Relaxed crystal structures

CsGaTeS (C2/c), relaxed in r2SCAN:
{"group": "C2/c", "cell": {"a": 11.478, "b": 11.478, "c": 17.218, "beta": 99.53}, "sites": [["Cs", "8f", 0.0323, 0.1872, 0.3774], ["Cs", "8f", 0.2181, 0.4397, 0.1179], ["Ga", "8f", 0.1015, 0.1926, 0.6773], ["Ga", "8f", 0.1371, 0.431, 0.8237], ["S", "4e", 0, 0.4509, 0.25], ["S", "4e", 0, 0.9261, 0.25], ["Te", "8f", 0.0426, 0.3113, 0.9262], ["Te", "8f", 0.2096, 0.0625, 0.5864], ["S", "8f", 0.2621, 0.1886, 0.2491]]}

Ga3Mo2S7 (P-6), relaxed in r2SCAN:
{"group": "P-6", "cell": {"a": 6.312, "c": 15.173}, "sites": [["Mo", "1a", 0, 0, 0], ["Mo", "3j", 0.4996, 0.0001, 0], ["S", "2i", "2/3", "1/3", 0.103], ["S", "6l", 0.1673, 0.3334, 0.1029], ["Ga", "2g", 0, 0, 0.4194], ["Ga", "2h", "1/3", "2/3", 0.4194], ["Ga", "2i", "2/3", "1/3", 0.4195], ["S", "6l", 0.3337, 0.0003, 0.3506]]}

InGaS2 (P21/m), relaxed in r2SCAN:
{"group": "P2_1/m", "cell": {"a": 6.499, "b": 3.725, "c": 8.519, "beta": 104.68}, "sites": [["In", "2e", 0.303, 0.25, 0.1458], ["Ga", "2e", 0.1959, 0.25, 0.8266], ["S", "2e", 1.0052, 0.25, 0.2916], ["S", "2e", 0.4718, 0.25, 0.7001]]}
